Relaxed surfaces of Sc2GeO5 (C2/c)

Miller indices refer to the conventional cell with roughly a = 10.9 Å, b = 10.5 Å, c = 10.7 Å, beta = 93.5°. A slab's termination, or an adsorbate's site, needn't be the most stable one. Unless it was free, the lattice is the bulk crystal's, which may come from another functional.

A (100) slab (12 Ge, 60 O and 24 Sc atoms), relaxed in r2SCAN:
96
Lattice="10.491 0 0 0 10.6549 0 0 0 24.6459" pbc="T T F"
O 2.703 0.431 7.372
O 4.983 3.909 7.385
O 7.788 5.758 7.372
O 5.508 9.236 7.385
O 2.29 3.963 7.8
O 8.201 9.291 7.8
Sc 3.5 2.354 7.851
Ge 6.354 4.852 7.943
Sc 6.991 7.682 7.851
Ge 4.137 10.18 7.943
Sc 6.969 0.238 8.009
Sc 3.522 5.565 8.009
O 8.097 1.804 8.09
O 2.394 7.132 8.09
O 5.088 1.035 8.196
O 5.403 6.363 8.196
O 7.14 4.182 9.342
O 3.351 9.51 9.342
Sc 1.571 0.091 9.409
O 9.957 3.514 9.412
Sc 8.92 5.419 9.409
O 0.534 8.841 9.412
Ge 9.009 2.029 9.543
Ge 1.482 7.356 9.543
O 2.513 2.028 9.594
O 7.978 7.355 9.594
O 10.06 0.597 9.661
Sc 1.45 3.939 9.655
O 0.431 5.925 9.661
Sc 9.041 9.266 9.655
O 3.226 5.118 9.972
O 7.265 10.446 9.972
O 8.114 2.239 11.072
O 2.377 7.566 11.072
Sc 6.795 3.883 11.328
Sc 3.696 9.21 11.328
O 2.123 0.038 11.37
O 4.778 0.437 11.351
O 8.368 5.365 11.37
O 5.713 5.765 11.351
O 4.75 3.35 11.52
Ge 4.133 5.023 11.462
O 5.741 8.677 11.52
Ge 6.358 10.35 11.462
Sc 3.31 1.836 11.562
Sc 7.181 7.163 11.562
O 1.866 3.438 11.713
O 8.625 8.765 11.713
O 7.112 0.233 12.933
O 3.379 5.56 12.933
O 9.996 0.321 13.125
Sc 8.556 1.835 13.084
O 0.495 5.648 13.125
Sc 1.935 7.162 13.084
Ge 1.112 3.975 13.184
Ge 9.379 9.303 13.184
O 10.024 3.233 13.295
O 7.369 3.633 13.276
Sc 8.941 5.115 13.318
O 0.467 8.561 13.295
O 3.122 8.96 13.276
Sc 1.55 10.443 13.318
O 2.869 1.432 13.574
O 7.622 6.759 13.574
O 2.02 3.88 14.674
O 8.471 9.207 14.674
O 4.814 3.073 14.985
Sc 3.795 5.059 14.991
O 5.677 8.401 14.985
Sc 6.696 10.386 14.991
Ge 3.763 1.641 15.103
O 7.759 1.643 15.052
O 2.732 6.97 15.052
Ge 6.728 6.969 15.103
O 4.712 0.157 15.234
Sc 6.816 3.579 15.237
O 5.779 5.484 15.234
Sc 3.675 8.907 15.237
O 8.597 4.816 15.304
O 1.894 10.143 15.304
O 10.334 2.635 16.45
O 0.157 7.963 16.45
O 2.852 1.866 16.556
Sc 1.723 3.433 16.636
O 7.639 7.194 16.556
Sc 8.768 8.76 16.636
Ge 9.383 4.146 16.703
Ge 1.108 9.473 16.703
Sc 8.745 1.316 16.795
O 2.956 5.034 16.846
Sc 1.746 6.644 16.795
O 7.535 10.362 16.846
O 7.948 3.24 17.274
O 0.263 5.089 17.261
O 2.543 8.567 17.274
O 10.228 10.417 17.261

A (20-1) slab (18 Ge, 90 O and 36 Sc atoms), relaxed in r2SCAN:
144
Lattice="10.491 0 0 5.2455 11.6733 0 0 0 29.8396" pbc="T T F"
O 4.907 0.03 7.472
O 8.219 9.4 7.529
O 7.832 1.569 7.551
O 2.857 5.407 7.594
O 10.156 3.407 7.829
Sc 12.004 3.965 8.115
Sc 12.022 11.663 8.143
O 5.63 6.517 8.247
Sc 7.235 7.839 8.2
Ge 9.307 10.477 8.373
Ge 8.983 2.356 8.574
O 13.388 10.199 8.649
O 8.246 6.269 8.744
O 2.364 2.339 8.781
Ge 4.03 5.91 8.757
O 10.736 9.735 9.092
Sc 6.802 4.931 9.336
O 9.911 1.092 9.443
Sc 12.343 8.673 9.506
Sc 1.445 0.706 9.575
O 4.711 4.496 9.645
O 8.388 11.203 9.733
O 8.084 3.371 9.769
O 3.364 7.122 9.862
O 7.187 0.571 10.073
O 12.274 4.541 10.053
O 10.949 7.151 10.109
O 7.585 8.409 10.087
Sc 14.186 11.055 10.299
O 5.686 10.507 10.362
Sc 3.314 3.112 10.48
Sc 8.921 6.857 10.588
O 4.741 1.768 10.959
Ge 11.549 5.772 11.036
O 7.302 5.515 11.143
Ge 6.654 9.343 11.247
O 13.183 9.312 11.216
O 2.075 1.449 11.274
Ge 6.309 1.154 11.44
O 9.962 5.222 11.538
Sc 3.643 0.092 11.75
Sc 8.518 3.831 11.845
Sc 3.726 7.551 11.934
O 5.692 8.111 12.049
O 10.924 11.403 12.3
O 7.085 2.354 12.432
O 12.504 6.37 12.357
O 7.616 10.242 12.399
O 13.845 11.577 12.392
O 2.827 3.689 12.484
O 8.433 7.543 12.53
O 9.981 2.509 12.58
O 4.722 5.81 12.861
Sc 6.696 6.358 12.92
Sc 12.411 10.079 12.987
Sc 1.542 2.152 13.111
Ge 9.357 1.072 13.435
O 10.947 8.71 13.395
O 3.107 0.795 13.634
Ge 3.735 4.598 13.68
O 7.72 4.606 13.657
O 13.601 8.409 13.705
Ge 9.369 8.12 13.878
O 0.443 0.498 13.959
Sc 12.05 7.083 14.297
Sc 7.177 10.838 14.4
Sc 6.718 2.871 14.466
O 4.741 3.394 14.488
O 10 6.697 14.747
O 8.455 1.669 14.806
O 2.824 5.507 14.882
O 7.107 6.863 14.923
O 8.629 9.312 14.917
O 2.036 2.832 15.034
O 12.913 10.668 14.957
O 5.737 9.477 15.092
O 5.75 1.107 15.351
Sc 3.773 1.63 15.374
Sc 8.56 5.337 15.439
Sc 14.177 9.092 15.542
O 10.048 4.003 15.881
Ge 6.368 8.055 15.961
O 12.626 7.765 16.134
O 7.384 3.706 16.206
O 8.016 11.568 16.183
Ge 12.002 11.576 16.159
Ge 11.625 3.429 16.404
O 4.79 7.464 16.445
Sc 8.949 2.349 16.729
Sc 3.325 6.095 16.852
Sc 9.041 9.817 16.92
O 11.014 10.364 16.979
O 11.001 1.992 17.26
O 7.303 8.632 17.31
O 7.664 0.812 17.355
O 3.406 2.147 17.407
O 12.383 4.597 17.447
O 8.121 5.932 17.44
O 4.812 4.771 17.54
O 13.723 9.804 17.483
O 10.045 8.063 17.79
Sc 12.01 8.623 17.905
Sc 1.973 0.67 17.994
Sc 6.848 4.409 18.089
O 5.775 10.953 18.302
Ge 4.182 3.347 18.399
O 8.416 3.052 18.566
Ge 9.083 6.831 18.593
O 13.044 6.862 18.623
O 8.434 10.659 18.696
Ge 14.678 10.403 18.804
O 5.75 2.733 18.881
Sc 6.815 9.318 19.252
Sc 7.177 1.389 19.36
Sc 12.042 5.12 19.54
O 10.051 5.667 19.478
O 4.787 9.023 19.73
O 3.304 3.93 19.767
O 8.151 7.765 19.752
O 13.954 11.633 19.787
O 12.372 9.052 19.977
O 2.407 1.13 20.071
O 7.348 4.972 20.106
O 5.78 0.005 20.194
Sc 9.046 3.795 20.264
Sc 3.394 7.501 20.334
O 11.071 3.409 20.397
Sc 8.934 11.243 20.504
O 5 6.44 20.747
O 8.127 2.162 21.059
O 7.49 9.906 21.096
Ge 11.706 10.264 21.083
O 12.839 5.975 21.191
Ge 1.508 2.145 21.265
Ge 6.429 5.697 21.466
Sc 8.502 8.336 21.64
O 10.107 9.657 21.592
Sc 8.978 0.536 21.725
Sc 3.715 4.511 21.697
O 10.826 1.094 22.01
O 12.88 10.767 22.246
O 2.659 2.932 22.289
O 7.517 6.774 22.311
O 5.584 4.471 22.367

A (310) slab (18 Ge, 90 O and 36 Sc atoms), relaxed in r2SCAN:
144
Lattice="10.6549 0 0 -0.3314 16.6532 0 0 0 26.1603" pbc="T T F"
O -0.044 7.086 8.425
O 3.29 12.742 8.419
O 0.063 1.862 8.633
O 7.014 1 8.69
O 3.688 7.487 8.68
O 3.266 2.439 8.88
O 10.053 13.302 8.908
O 7.01 12.352 8.956
Sc 9.214 0.531 9.091
Sc 1.93 6.477 9.08
O 6.79 7.336 9.117
O 3.395 16.379 9.106
Sc 1.889 1.039 9.208
O 0.467 10.778 9.211
Sc 5.071 11.593 9.169
Ge 5.476 0.231 9.32
Ge 1.951 11.778 9.282
O 0.173 16.096 9.307
O 8.729 4.368 9.446
Ge 9.705 5.853 9.408
Sc 5.148 6.25 9.375
Sc 8.916 11.741 9.356
O 5.645 4.125 9.614
O 3.31 5.158 9.646
O 8.562 9.686 9.56
O 3.197 10.614 9.698
O 5.525 15.211 9.661
O 0.583 5.013 9.818
O 5.633 9.76 9.828
Sc 10.453 8.76 9.921
Sc 3.556 14.31 9.905
O 8.4 15.325 9.901
Ge 3.959 3.567 9.971
Ge 7.097 8.766 10.049
Ge 10.077 14.655 9.977
Sc 7.081 2.757 10.128
Sc 10.455 3.176 10.156
Sc 3.672 8.786 10.235
O 1.765 13.134 10.384
Sc 6.903 13.902 10.358
O 9.169 7.091 10.509
O 1.691 7.907 10.456
O 5.424 1.456 10.575
O 8.906 1.774 10.596
O 4.988 12.888 10.633
O 1.408 2.029 10.938
O 4.845 7.268 11.112
O 8.488 12.685 11.131
O 3.867 3.336 11.724
O -0.111 14.593 11.685
O 7.289 8.576 11.813
O 10.376 8.912 11.984
O 3.324 14.488 11.968
O 6.998 2.744 12.211
O 10.094 3.52 12.271
O 3.116 9.17 12.292
Sc 1.489 13.308 12.389
O 6.48 14.216 12.448
Sc 8.889 7.395 12.489
Sc 5.04 1.757 12.551
Sc 1.495 7.809 12.59
Ge 1.638 1.824 12.667
Sc 8.895 1.835 12.716
Sc 4.753 13.031 12.679
O 0.109 6.341 12.774
Ge 4.672 6.997 12.823
Ge 8.985 12.557 12.805
O 3.094 0.847 12.851
O -0.002 11.932 12.887
O 2.909 11.977 12.962
O 8.141 16.505 13.02
O 0.194 0.933 13.14
O 3.008 6.424 13.093
O 5.327 11.013 13.067
O 5.426 5.46 13.199
O 8.337 5.505 13.274
Ge 3.663 10.441 13.338
O 5.241 16.59 13.31
Ge 10.005 4.881 13.355
O 8.226 11.096 13.387
Sc 10.095 15.602 13.445
Sc 3.583 4.406 13.481
Ge 6.697 15.613 13.494
Sc 6.84 9.628 13.57
Sc 3.295 15.681 13.61
O 1.855 3.222 13.712
Sc 10.102 10.042 13.672
Sc 6.846 4.129 13.772
O 5.219 8.267 13.868
O 8.896 13.917 13.889
O 1.337 14.694 13.949
O 5.011 2.95 14.192
O 8.614 8.526 14.176
O 1.046 8.862 14.347
O 4.468 14.101 14.437
O 8.446 2.845 14.475
O 10.502 4.752 15.029
O 3.49 10.169 15.048
O 6.927 15.408 15.222
O 3.347 4.549 15.527
O 10.084 15.663 15.564
O 2.911 15.981 15.586
O 6.645 9.53 15.704
O 9.821 10.346 15.651
Sc 1.432 3.535 15.803
O 6.57 4.303 15.776
Sc 4.663 8.651 15.926
Sc 8.535 14.262 16.004
Sc 1.254 14.68 16.033
Ge 1.238 8.672 16.112
Ge 8.913 2.782 16.183
Sc 8.538 8.677 16.239
Ge 4.376 13.87 16.189
O 10.59 2.113 16.26
Sc 4.779 3.127 16.255
O 2.703 7.678 16.332
O 7.752 12.424 16.343
O 2.81 2.227 16.499
O 5.138 6.824 16.462
O 5.026 12.28 16.515
O 2.69 13.312 16.546
O 10.428 7.752 16.6
O 10.261 13.069 16.715
Ge 3.191 0.553 16.84
Sc 10.074 5.696 16.804
Sc 3.187 11.187 16.785
Ge 9.285 11.585 16.753
O 8.162 1.341 16.854
Ge 6.384 5.659 16.878
O 7.869 6.66 16.949
Sc 3.264 5.844 16.991
O 1.545 10.102 17.043
Sc 6.446 16.398 16.952
Sc 10.108 0.253 17.069
O 4.94 1.058 17.054
Sc 6.405 10.96 17.08
O 1.325 5.085 17.204
O 8.938 4.136 17.252
O 5.069 14.998 17.28
O 4.647 9.951 17.481
O 8.272 15.575 17.528
O 1.322 16.438 17.471
O 5.045 4.695 17.741
O 8.379 10.352 17.736

A (023) slab (24 Ge, 120 O and 48 Sc atoms), relaxed in r2SCAN:
192
Lattice="10.9182 0 0 -4.8123 18.9933 0 0 0 26.9948" pbc="T T F"
O 0.315 4.686 7.807
O 4.257 17.276 7.829
O -2.738 17.5 7.778
O -3.134 13.451 8.281
O -0.015 0.545 8.423
O 2.55 11.204 8.449
O 2.522 7.235 8.531
O 0.748 13.903 8.48
O 4.071 0.977 8.583
O 6.054 11.255 8.575
O 4.746 13.829 8.616
Sc 1.942 0.269 8.683
O 7.961 0.9 8.712
O -1.466 6.786 8.745
O -0.879 11.308 8.724
Ge 4.58 18.753 8.7
O 6.436 7.289 8.762
Sc 2.652 13.072 8.832
Sc -1.229 13.247 8.805
Sc 0.545 6.49 8.903
O 0.405 8.76 8.868
Ge 6.264 12.948 8.936
Sc 2.403 9.361 8.974
Sc 5.906 0.478 9.091
O 1.921 2.454 9.097
Ge 0.563 3.603 9.124
Sc 4.331 6.87 9.168
Sc 6.317 9.48 9.181
Ge -2.716 16.518 9.207
O -1.299 15.472 9.254
Sc 4.636 15.909 9.25
Ge 7.915 6.564 9.432
Ge -0.904 9.75 9.378
Sc 0.761 15.673 9.354
O 4.384 8.917 9.469
Sc 3.872 2.756 9.566
Sc 8.004 2.867 9.621
O 8.356 9.246 9.628
O 2.703 15.356 9.621
O 7.651 4.821 9.738
O 6.724 15.73 9.744
O 4.167 4.804 9.826
O 10.029 2.879 9.908
O 5.965 2.239 9.977
O 1.091 4.94 10.173
O 0.888 17.892 10.283
O 4.618 17.943 10.288
O -2.553 17.954 10.333
O 6.409 13.044 10.748
O 2.559 12.964 10.838
O -1.139 13.048 10.862
O 2.286 9.286 11.1
O 7.913 6.971 11.214
O 4.441 6.978 11.252
O 0.521 7.101 11.334
O -0.585 9.716 11.309
O 6.263 9.667 11.26
O 0.626 15.207 11.33
O 4.651 15.47 11.464
O 3.879 2.473 11.588
O 7.926 2.898 11.64
Ge 4.307 5.254 11.566
Sc 4.301 9.011 11.623
Sc 8.122 8.981 11.715
Sc 2.739 14.925 11.664
Sc 6.574 14.927 11.71
Ge -0.9 14.52 11.815
Ge 0.842 8.696 11.899
O -2.318 15.486 11.944
Sc 9.957 2.594 12.036
O 1.023 3.018 12.001
Sc 7.862 5.049 11.982
Sc 5.969 2.456 12.121
O 5.807 4.545 12.113
Sc 0.869 5.241 12.127
Ge 1.099 17.84 12.067
O 4.223 11.099 12.194
Sc 6.281 11.655 12.206
Sc 4.618 17.493 12.205
Ge 2.775 12.075 12.324
O 2.557 16.918 12.33
O -1.102 4.67 12.424
Sc -0.765 11.684 12.39
Sc -2.446 17.569 12.362
O -2.687 11 12.541
Ge 2.455 2.279 12.609
O 2.935 4.988 12.595
O 6.144 0.498 12.711
O 9.553 0.572 12.675
O 6.547 16.868 12.731
O 2.232 0.557 12.817
O 1.26 11.321 12.773
O -0.359 17.305 12.889
O 2.994 13.538 13.322
O 6.509 13.483 13.342
O -0.688 13.621 13.314
O 8.088 8.59 13.681
O 0.891 8.729 13.653
O 4.405 8.673 13.672
O 7.758 4.906 14.106
O 9.98 2.661 14.177
O 6.139 10.89 14.221
O 2.659 2.646 14.32
O 6.068 2.721 14.284
O 0.853 5.343 14.264
Ge 9.757 0.94 14.386
O 4.465 17.223 14.399
O -0.831 11.212 14.453
Sc -1.073 4.642 14.633
Sc 8.165 10.527 14.605
O -2.417 17.541 14.571
O 4.843 5.294 14.665
Ge 4.624 10.137 14.671
Sc 2.782 4.718 14.79
Sc 1.119 10.557 14.788
O 3.177 11.113 14.801
Sc 6.243 0.762 14.874
Ge 6.301 4.371 14.928
Sc 6.531 16.97 14.868
O 1.593 17.666 14.882
O 0.271 0.201 14.994
Sc 2.255 0.624 14.958
Sc -0.463 17.162 15.012
O -1.2 6.726 15.05
Ge 6.557 13.515 15.096
Ge 8.299 7.691 15.18
Sc 0.826 7.284 15.285
Sc 4.66 7.286 15.331
Sc -0.723 13.23 15.28
O 4.285 0.32 15.355
O 8.333 0.746 15.406
Sc 3.099 13.201 15.372
Ge 3.093 16.957 15.429
O 2.749 6.742 15.531
O 6.773 7.005 15.665
O -2.933 12.496 15.685
O 1.136 12.544 15.735
O 6.878 15.11 15.661
O 2.959 15.233 15.742
O -0.514 15.241 15.781
O 5.113 12.925 15.895
O 8.539 9.163 16.133
O 0.991 9.168 16.247
O 4.84 9.248 16.156
O -0.966 4.258 16.662
O 2.781 4.269 16.707
O 6.511 4.32 16.712
O 6.308 17.272 16.822
O 6.246 0.979 17.018
O 2.183 0.339 17.086
O 3.233 17.408 17.169
O 0.676 6.481 17.25
O -0.251 17.39 17.257
Sc 4.208 0.352 17.373
Sc 8.339 0.462 17.429
O 4.697 6.856 17.373
O -0.957 12.966 17.367
O 3.016 13.295 17.526
Sc 6.639 6.539 17.641
Ge -2.615 12.461 17.617
Ge -0.516 15.647 17.563
Sc 2.764 6.302 17.744
O 8.699 6.739 17.741
Ge -0.803 5.694 17.788
Sc 1.083 12.732 17.814
Sc 3.069 15.342 17.827
O 10.291 0.764 17.898
Sc 6.306 2.741 17.904
Ge -4.082 18.609 17.87
Sc 4.996 12.85 18.02
Ge 1.136 9.264 18.059
O 6.994 13.452 18.127
Sc 6.854 15.722 18.091
Sc 8.628 8.964 18.19
Sc 4.748 9.14 18.163
O 0.964 14.922 18.233
O -2.053 15.426 18.25
O 4.251 2.318 18.282
Sc -0.648 2.949 18.312
Ge 2.82 3.459 18.295
O -2.64 10.903 18.271
O 8.141 2.241 18.412
O 2.654 8.383 18.378
O 1.345 10.957 18.42
O 6.652 8.309 18.515
O 4.85 11.007 18.546
O 4.877 14.976 18.464
O 1.309 2.673 18.571
O -0.385 8.76 18.714
O -0.781 4.712 19.216
O 3.143 4.936 19.166
O -3.834 17.525 19.188
